Relaxed structures: Fm-3m Au(111) on Fm-3m NiSi2(111)

7 cells of Au(111) on 4 of NiSi2(111), with [3-1-2] along [10-1]; the film is strained by −1.2% and −1.2% in the plane and +1.7% along its normal. The learned potential PET-MAD placed the film on the substrate, for up to three pairs of terminations. DFT then relaxed up to 6 Å on each side of the interface, with the rest of the substrate held and the rest of the film rigid, and the same atoms of each slab alone.

The strained slab of Fm-3m Au(111) alone (Au35), relaxed in r2SCAN+rVV10:
35
Lattice="7.6007 0 0 -3.8004 6.5824 0 0 0 23.04" pbc="T T F"
Au 6.026 0.288 6.682
Au 1.14 1.228 6.683
Au 3.854 2.169 6.683
Au -1.032 3.109 6.683
Au 1.683 4.049 6.683
Au 4.397 4.99 6.683
Au -0.489 5.93 6.683
Au 4.389 0.601 9.129
Au -0.497 1.542 9.129
Au 2.217 2.482 9.129
Au 4.932 3.422 9.13
Au 0.046 4.363 9.13
Au 2.76 5.303 9.129
Au -2.126 6.243 9.13
Au 2.759 0.913 11.522
Au 5.474 1.853 11.522
Au 0.588 2.794 11.522
Au 3.302 3.734 11.522
Au -1.584 4.674 11.522
Au 1.13 5.615 11.522
Au -3.756 6.555 11.522
Au 6.022 0.284 13.938
Au 1.136 1.225 13.938
Au 3.851 2.165 13.938
Au -1.035 3.105 13.938
Au 1.679 4.046 13.938
Au 4.394 4.986 13.938
Au -0.493 5.926 13.938
Au 4.394 0.599 16.415
Au -0.492 1.54 16.415
Au 2.223 2.48 16.415
Au 4.937 3.42 16.415
Au 0.051 4.361 16.415
Au 2.766 5.301 16.415
Au -2.12 6.241 16.415
